Relaxed structures: amorphous As19Se76S5

A learned potential made each cell by melting and quenching, and DFT then relaxed it at 0 K.

A cell of the glass, with its volume free (As18S5Se74), relaxed in r2SCAN+rVV10:
97
Lattice="14.2351 0 0 0 14.2351 0 0 0 14.2351" pbc="T T T"
Se 5.82 12.653 0.241
Se 12.951 2.616 0.264
Se 6.884 8.469 0.371
Se 2.369 13.928 0.412
Se 7.932 13.589 0.527
As 6.027 6.219 0.618
As 2.794 6.554 0.626
Se 9.475 4.84 0.654
Se 4.229 3.168 0.826
Se 2.132 4.191 0.875
Se 13.349 6.764 0.956
Se 2.762 9.978 1.319
Se 11.243 13.004 1.34
As 9.202 11.722 1.484
As 10.168 7.697 1.793
Se 0.806 13.42 1.989
S 12.808 1.956 2.362
Se 4.415 6.624 2.405
Se 4.869 12.705 2.412
Se 7.909 8.377 2.479
Se 0.736 9.715 2.508
Se 11.422 9.612 2.628
Se 9.111 1.986 2.769
Se 0.444 7.404 2.85
Se 4.562 10.417 2.785
Se 0.558 1.325 3.046
S 10.765 6.523 3.643
As 11.06 13.571 3.702
Se 8.993 12.302 3.834
Se 6.006 2.766 3.911
As 7.41 0.755 3.959
Se 3.946 1.717 4.251
Se 1.167 4.328 4.517
Se 12.759 11.942 4.481
As 11.752 8.327 4.656
As 9.988 2.695 4.966
Se 3.203 5.353 5.286
Se 5.775 7.893 5.45
Se 2.746 9.58 5.362
S 8.579 4.38 5.652
Se 9.825 9.285 5.775
Se 8.888 0.813 5.963
Se 13.497 1.894 6.314
Se 12.608 5.473 6.331
Se 3.346 2.073 6.518
Se 5.498 11.607 6.49
Se 1.253 8.213 6.632
As 0.275 4.069 6.723
Se 12.517 12.456 6.774
Se 6.99 3.554 6.931
As 4.592 9.394 6.893
Se 7.456 7.381 7.022
Se 2.573 6.381 7.272
Se 7.665 11.32 7.324
Se 3.603 0.002 7.507
Se 0.353 13.262 7.557
Se 11.875 2.058 8.008
Se 12.638 8.85 8.145
As 10.227 8.895 8.129
Se 5.867 0.404 8.324
Se 1.378 11.289 8.338
As 12.53 6.44 8.534
Se 10.135 6.49 8.497
Se 6.374 6.415 8.896
Se 7.974 3.581 9.069
Se 8.81 1.323 9.336
Se 9.802 12.374 9.545
As 7.542 11.416 9.739
Se 2.234 2.802 9.828
Se 3.997 4.344 9.965
Se 12.822 1.555 10.09
Se 4.095 9.015 10.054
Se 5.89 13.161 10.129
Se 6.309 8.217 10.392
Se 0.539 10.982 10.512
Se 13.011 3.674 11.126
Se 1.539 6.176 11.114
As 5.612 2.863 11.193
Se 8.229 0.779 11.544
Se 13.677 7.158 11.612
As 11.465 9.935 11.725
Se 10.725 12.253 11.704
As 1.143 3.806 11.756
Se 2.349 11.512 11.924
Se 9.468 7.227 11.956
Se 7.051 4.535 12.197
Se 3.309 9.403 12.272
Se 1.081 0.485 12.682
Se 9.794 2.019 12.803
S 9.672 9.191 12.931
Se 4.367 1.938 13.052
Se 10.755 5.614 13.062
S 4.4 6.351 13.268
Se 13.151 0.499 13.38
Se 13.022 10.303 13.534
As 0.172 8.29 13.61
As 8.015 3.152 13.952

A cell of the glass, with its volume free (As20S5Se78), relaxed in r2SCAN+rVV10:
103
Lattice="14.6424 0 0 0 14.6424 0 0 0 14.6424" pbc="T T T"
As 0.745 5.867 0.271
Se 8.182 3.849 0.446
Se 11.972 6.851 0.379
Se 11.678 0.489 0.456
As 9.913 8.101 0.487
As 1.992 13.36 1.184
Se 0.863 7.983 1.303
S 1.939 11.121 1.435
Se 14.618 2.785 1.952
Se 3.867 1.814 2.096
Se 1.574 4.486 2.101
Se 5.579 0.264 2.236
Se 8.782 6.84 2.169
Se 3.16 7.805 2.374
Se 9.159 14.079 2.481
Se 7.271 3.41 2.61
Se 8.249 10.608 2.579
Se 5.067 3.927 2.663
Se 12.293 9.409 3.002
Se 11.819 11.715 2.952
Se 0.797 14.061 3.311
Se 5.671 7.33 3.625
Se 12.302 0.462 3.783
Se 6.183 11.043 3.813
Se 10.467 6.748 3.886
As 9.578 12.134 3.876
Se 9.968 1.037 3.975
Se 2.217 8.568 4.378
S 14.166 6.306 4.504
Se 0.644 12.117 4.529
As 5.147 0.059 4.596
Se 9.87 4.693 4.935
As 5.421 8.92 5.212
Se 2.953 11.824 5.19
Se 6.623 12.837 5.281
Se 1.527 6.585 5.407
As 12.628 9.59 5.384
Se 1.391 2.765 5.455
Se 6.89 1.435 5.565
Se 13.749 3.105 5.68
Se 12.757 7.185 5.932
Se 12.906 0.901 5.999
Se 10.28 9.45 6.008
Se 4.344 4.152 6.407
S 7.245 8.693 6.561
As 9.382 5.954 6.983
Se 9.757 11.514 7.031
Se 7.049 6.537 7.079
Se 10.162 2.501 7.315
As 5.702 2.363 7.462
Se 2.316 3.811 7.461
Se 3.012 11.394 7.477
S 4.111 0.8 7.744
As 2.94 8.968 7.921
Se 0.551 8.548 8.223
Se 9.41 0.588 8.423
Se 8.826 4.154 8.481
Se 12.084 6.653 9.043
As 12.125 12.875 9.007
Se 0.145 1.786 9.092
As 14.003 5.181 9.239
Se 10.33 11.284 9.289
Se 5.895 13.11 9.408
Se 5.748 9.636 9.528
As 4.73 0.528 9.907
Se 11.087 0.157 10.026
Se 13.05 3.053 9.967
Se 3.299 5.686 10.052
S 5.102 4.414 10.185
Se 3.434 9.575 10.195
Se 0.596 11.615 10.423
Se 0.372 9.262 10.461
Se 2.648 14.162 10.646
Se 6.831 7.956 10.718
Se 1.6 1.558 11.032
Se 10.826 6.907 11.026
Se 13.197 12.537 11.127
Se 0.073 6.145 11.309
As 6.442 12.104 11.515
As 1.949 4.715 11.815
Se 11.471 8.964 11.936
Se 6.012 4.835 12.139
Se 8.067 13.768 12.176
Se 9.415 1.955 12.344
Se 10.58 3.975 12.509
As 7.572 9.113 12.728
Se 4.464 12.476 12.877
Se 5.881 1.371 13.266
As 13.065 1.51 13.404
Se 8.443 7.017 13.499
As 13.199 8.218 13.457
Se 4.821 3.414 13.602
Se 2.707 6.212 13.552
Se 0.534 13.192 13.929
As 0.987 10.784 14.031
Se 9.035 12.604 14.043
Se 11.292 13.059 13.964
Se 12.377 3.715 14.053
Se 5.613 9.166 14.172
As 8.084 1.591 14.364
Se 13.257 10.422 14.393
Se 0.568 1.67 14.571
Se 5.671 11.451 14.633

A cell of the glass, with its volume free (As18S5Se74), relaxed in r2SCAN+rVV10:
97
Lattice="14.2421 0 0 0 14.2421 0 0 0 14.2421" pbc="T T T"
S 7.34 0.333 0.039
Se 8.352 8.165 0.437
Se 11.459 6.211 0.689
Se 11.966 3.96 0.843
Se 4.449 1.397 0.896
As 6.721 9.808 1.081
Se 1.203 11.071 1.132
As 6.67 2.074 1.294
Se 3.054 9.675 1.346
Se 10.496 0.763 1.429
Se 5.392 6.243 1.591
Se 8.438 11.405 1.629
As 9.93 3.091 1.832
Se 7.733 6.347 1.835
Se 1.952 6.815 1.804
As 13.558 9.664 1.804
Se 3.19 2.911 2.279
Se 0.891 4.85 2.728
Se 0.727 13.992 2.771
Se 12.247 11.35 2.995
Se 7.324 12.785 3.204
Se 3.959 10.096 3.505
As 10.509 8.373 3.612
Se 13.007 0.689 3.685
Se 10.147 3.344 4.234
Se 6.926 8.569 4.241
S 13.347 2.743 4.343
Se 3.078 1.945 4.418
Se 7.923 3.998 4.447
Se 2.034 13.109 4.512
Se 11.667 6.465 4.614
Se 6.762 1.913 4.779
Se 0.907 5.632 4.942
Se 13.791 7.541 4.898
Se 11.724 10.037 4.867
S 8.851 7.768 5.025
Se 2.388 9.334 5.042
Se 10.321 13.558 5.121
Se 8.34 12.156 5.171
As 0.803 11.223 5.346
As 4.826 3.234 5.438
Se 6.17 9.953 6
Se 5.91 6.407 6.501
Se 13.429 2.25 6.634
Se 5.009 13.265 6.574
Se 3.356 0.415 7.449
Se 10.712 13.276 7.366
Se 1.224 11.79 7.65
Se 4.515 2.457 7.699
Se 10.324 3.884 7.671
Se 12.762 4.168 7.65
Se 9.466 6.058 7.678
As 5.425 8.382 7.746
Se 9.122 0.69 8.073
As 1.55 7.796 8.092
Se 2.454 5.553 8.229
Se 13.292 11.065 8.26
As 6.027 5.065 8.449
As 6.414 12.483 8.471
Se 13.168 7.422 8.824
Se 7.447 8.459 9.18
Se 13.46 0.65 9.424
As 7.981 6.196 9.618
Se 5.016 10.964 9.581
Se 10.92 9.429 9.665
Se 4.194 5.953 9.826
Se 6.243 0.167 9.978
Se 2.068 8.844 10.037
As 13.437 9.534 10.099
As 9.67 0.739 10.415
Se 1.066 1.839 10.38
Se 11.779 2.003 10.437
Se 8.692 3.02 10.429
Se 10.048 11.461 10.437
As 3.202 12.456 10.481
Se 13.511 6.081 10.771
Se 11.402 5.183 11.275
Se 6.703 2.883 11.661
Se 4.852 13.677 11.728
Se 12.832 12.561 11.84
Se 6.071 6.892 12.14
As 0.056 2.917 12.266
Se 2.519 11.219 12.324
Se 2.249 5.943 12.389
Se 4.671 8.872 12.533
Se 9.626 11.275 12.739
Se 10.328 6.525 12.817
Se 2.282 3.649 12.939
Se 0.545 13.391 12.908
Se 6.285 10.477 13.037
As 5.143 5.235 13.643
Se 7.293 3.97 13.709
S 9.29 0.789 13.822
As 11.739 11.791 13.838
Se 14.089 1.197 13.961
Se 0.831 6.941 14.012
S 12.401 9.628 14.108

A cell of the glass, with its volume free (As20S5Se78), relaxed in r2SCAN+rVV10:
103
Lattice="14.57 0 0 0 14.57 0 0 0 14.57" pbc="T T T"
Se 0.294 8.404 0.008
Se 2.132 1.025 0.062
Se 7.557 1.157 0.231
Se 10.852 0.153 0.386
Se 0.796 4.791 0.52
Se 5.848 2.609 0.838
Se 5.763 12.615 0.807
Se 9.869 12.669 0.801
As 10.879 5.901 0.9
Se 3.781 9.749 1.035
As 2.41 11.808 1.141
Se 12.049 11.65 1.381
As 12.548 2.72 1.508
Se 7.926 9.84 1.505
Se 0.463 6.972 1.747
Se 11.764 9.378 1.68
Se 8.84 4.912 1.881
Se 4.291 5.831 2.179
Se 10.696 1.476 2.407
As 6.827 7.853 2.361
Se 0.586 10.831 2.41
Se 3.358 13.278 2.841
Se 3.516 3.791 3.04
Se 5.42 2.455 3.228
Se 12.306 4.274 3.338
Se 8.57 6.621 3.51
Se 14.48 12.813 3.487
Se 7.641 14.379 3.531
Se 0.655 2.063 3.752
Se 0.036 4.336 3.983
Se 4.908 10.588 3.983
As 8.761 12.289 4.099
Se 11.108 12.973 4.289
Se 5.903 8.461 4.518
Se 1.899 13.108 4.723
Se 13.557 1.029 5.075
Se 14.418 7.794 5.071
Se 11.339 9.723 5.072
Se 12.145 7.452 5.427
Se 9.082 9.258 5.518
As 7.648 0.285 5.903
S 9.755 1.24 6.09
S 4.551 13.273 6.103
As 5.113 11.076 6.341
Se 8.151 12.555 6.416
Se 11.148 14.117 6.357
Se 2.99 8.018 6.632
Se 13.37 11.518 6.794
As 0.091 1.737 7.124
As 2.828 10.378 7.088
Se 4.553 1.552 7.295
As 13.19 5.098 7.385
As 0.731 7.785 7.411
Se 9.392 4.936 7.707
Se 0.969 5.393 7.734
Se 7.798 6.656 7.848
Se 0.67 12.729 7.771
As 9.195 8.619 7.925
As 4.069 13.922 8.236
Se 12.883 2.874 8.253
S 7.334 9.817 8.506
Se 11.878 11.596 8.563
Se 14.2 14.557 8.737
Se 3.549 3.044 8.808
Se 5.297 4.561 9.16
As 7.819 1.865 9.308
Se 3.683 10.68 9.328
Se 6.212 13.302 9.296
Se 9.796 0.508 9.404
Se 12.414 6.241 9.403
Se 10.501 4.927 9.782
Se 12.849 9.934 10.001
As 1.441 10.082 10.239
S 6.429 0.528 10.53
Se 1.609 7.8 10.469
Se 7.096 9.649 10.703
Se 9.198 12.008 10.907
Se 10.946 9.009 10.96
Se 1.276 2.331 11.109
Se 5.446 8.009 11.076
Se 12.302 1.612 11.36
Se 8.151 3.132 11.353
As 5.94 4.132 11.45
Se 7.09 6.315 11.597
As 9.655 14.238 11.696
Se 3.333 13.893 11.764
As 1.086 13.106 11.928
Se 12.029 13.874 12.028
As 3.103 1.59 12.525
Se 13.978 2.758 12.49
Se 10.346 10.671 12.517
Se 1.768 10.856 12.52
Se 0.879 5.58 12.985
Se 3.102 6.682 12.96
Se 9.746 6.966 13.606
Se 6.459 14.058 13.604
As 5.159 10.801 13.918
Se 7.648 5.854 14.028
Se 0.378 14.147 14.048
S 7.046 9.515 14.104
Se 12.49 8.551 14.153
Se 11.436 3.93 14.254
Se 4.32 5.292 14.389

A cell of the glass, with its volume free (As18S5Se74), relaxed in r2SCAN+rVV10:
97
Lattice="14.3549 0 0 0 14.3549 0 0 0 14.3549" pbc="T T T"
Se 0.57 1.003 0.164
As 2.758 2.064 0.249
As 6.944 13.966 0.331
Se 3.343 6.196 0.63
Se 1.086 11.596 0.676
Se 9.465 7.113 0.823
Se 13.624 4.112 0.989
Se 8.804 9.326 1.211
Se 3.556 8.465 1.315
Se 6.378 3.203 1.395
Se 11.728 11.782 1.393
Se 9.965 2.495 1.546
Se 13.672 10.426 1.617
Se 12.851 6.144 1.81
Se 8.775 13.405 1.846
S 3.727 0.748 1.851
Se 1.495 8.301 2.445
As 0.394 1.32 2.563
S 12.601 0.732 2.821
As 4.779 2.35 3.064
Se 2.955 3.958 3.18
Se 3.663 11.038 3.298
Se 8.576 2.416 3.384
Se 6.088 6.157 3.374
Se 5.745 9.844 3.354
Se 1.51 13.685 3.618
Se 7.93 0.067 3.728
Se 13.891 6.517 3.927
Se 8.269 5.769 4.166
Se 7.228 11.399 4.338
As 10.771 7.954 4.44
Se 2.203 9.64 4.452
Se 12.4 9.712 4.791
Se 14.043 12.837 4.836
Se 12.861 0.513 5.018
Se 2.017 3.013 5.141
Se 5.081 7.22 5.206
Se 12.111 6.211 5.475
Se 10.931 11.384 5.499
As 4.958 13.456 5.81
Se 8.011 4.208 5.933
Se 9.101 8.491 6.119
As 2.288 5.179 6.226
Se 6.568 11.77 6.541
Se 4.637 5.357 6.571
Se 5.636 1.163 6.842
Se 10.976 3.523 6.907
Se 3.214 10.599 6.954
Se 10.167 1.428 7.419
Se 10.179 10.197 7.388
Se 3.183 12.929 7.392
Se 1.206 7.876 7.584
Se 13.266 3.689 7.811
Se 14.311 0.309 7.903
Se 7.601 5.407 7.903
S 14.067 10.904 7.904
As 9.814 6.241 8.379
Se 1.938 4.464 8.517
As 1.615 9.974 8.702
Se 11.402 12.714 8.937
As 5.702 0.367 9.117
As 12.955 1.788 9.258
As 13.797 12.697 9.269
Se 7.998 13.945 9.424
As 1.93 6.652 9.572
Se 9.249 1.513 9.664
S 4.216 6.965 9.675
Se 8.901 8.016 9.792
Se 5.141 10.38 10.077
Se 5.814 2.497 10.203
Se 10.392 4.965 10.397
Se 13.126 8.626 10.717
Se 3.564 2.233 10.891
Se 0.265 2.29 10.965
As 11.003 12.099 11.236
Se 4.439 8.434 11.29
Se 1.908 11.979 11.435
As 4.33 12.21 11.406
Se 13.752 4.479 11.514
As 10.14 7.007 11.615
Se 12.989 10.761 11.751
Se 12.599 13.691 12.162
Se 12.961 7.325 12.677
Se 3.78 0.802 12.787
S 8.099 0.635 13.044
Se 11.03 2.508 12.982
Se 1.787 10.341 13.133
Se 8.379 6.429 13.209
As 0.825 4.614 13.441
Se 0.89 6.991 13.482
Se 6.994 11.867 13.496
Se 5.362 3.777 13.64
Se 4.699 11.304 13.617
As 8.713 2.688 13.749
Se 5.384 6.096 13.734
Se 11.567 0.411 13.955
Se 10.282 10.661 14.284

A cell of the glass, with its volume free (As20S5Se78), relaxed in r2SCAN+rVV10:
103
Lattice="14.5314 0 0 0 14.5314 0 0 0 14.5314" pbc="T T T"
Se 1.628 7.358 0.101
Se 1.126 3.869 0.298
Se 0.691 11.465 0.636
Se 9.471 10.458 0.859
Se 8.405 6.85 1.031
As 8.588 1.44 1.095
As 3.393 6.173 1.239
Se 4.173 11.514 1.154
Se 5.026 3.197 1.307
As 1.113 1.725 1.445
Se 7.339 3.424 1.63
Se 10.407 2.809 1.888
Se 8.011 8.98 1.962
Se 4.089 8.162 2.408
Se 12.908 7.99 2.476
Se 11.059 11.276 2.521
As 2.181 11.388 2.512
S 13.94 2.258 2.875
Se 5.771 11.741 2.902
Se 8.342 14.365 2.915
Se 12.945 0.247 3.02
Se 2.391 4.913 3.123
Se 0.576 8.251 3.213
Se 2.22 13.694 3.307
As 4.413 3.634 3.657
Se 11.544 9.413 3.787
Se 5.139 0.544 3.968
Se 6.025 5.442 4.11
Se 9.966 6.423 4.136
As 4.355 7.107 4.567
Se 7.393 1.023 4.675
Se 9.683 4.053 4.813
Se 4.83 10.723 4.778
Se 13.28 5.448 4.999
As 0.716 6.851 5.219
Se 5.983 8.725 5.349
Se 12.665 14.404 5.272
Se 14.509 11.413 5.401
Se 1.074 13.415 5.426
Se 8.935 11.614 5.464
Se 10.494 0.858 5.81
Se 9.077 7.555 5.942
Se 4.01 0.505 6.067
Se 14.246 3.626 6.073
Se 3.366 3.949 6.742
Se 8.47 4.343 6.735
Se 1.402 9.878 6.672
Se 14.204 8.332 6.845
As 9.388 13.509 6.931
As 6.077 12.769 6.982
Se 4.978 2.238 7.32
Se 7.72 10.962 7.395
As 4.69 5.822 7.503
As 10.817 7.086 7.546
Se 3.975 11.804 7.702
Se 11.407 12.495 7.726
Se 14.268 4.548 8.307
Se 10.084 4.881 8.355
As 11.325 1.736 8.641
Se 2.214 0.15 8.751
Se 3.719 8.878 8.811
S 9.049 1.657 8.927
Se 2.982 6.598 8.939
Se 6.192 4.572 9.086
Se 6.169 14.116 9.052
Se 9.782 8.403 9.274
Se 6.015 8.855 9.313
Se 14.523 2.532 9.41
Se 11.89 14.035 9.473
As 2.432 2.356 9.691
As 3.988 13.237 9.663
Se 11.692 9.682 9.802
Se 0.976 11.67 10.352
Se 9.173 11.782 10.999
As 9.409 1.117 11.127
Se 11.552 2.212 11.097
Se 5.361 5.037 11.202
As 12.606 7.889 11.226
Se 1.344 9.493 11.355
S 0.7 5.288 11.745
Se 6.111 8.661 11.658
As 7.191 6.521 11.855
Se 5.965 11.865 12
Se 14.489 12.961 11.992
Se 2.533 2.009 12.091
Se 11.284 11.434 12.069
Se 8.283 2.835 12.445
Se 6.003 2.247 12.492
Se 10.561 5.466 12.514
As 0.461 3.164 12.641
Se 2.353 6.486 12.553
Se 13.977 9.219 12.673
S 4.573 13.531 12.664
Se 10.866 7.751 12.894
As 8.469 13.148 12.853
Se 10.737 13.139 13.752
S 12.209 4.708 13.898
As 1.453 13.387 13.865
Se 5.561 0.393 13.992
Se 7.122 11.408 14.027
Se 6.518 6.543 14.184
Se 14.265 0.477 14.419
Se 11.692 2.689 14.41
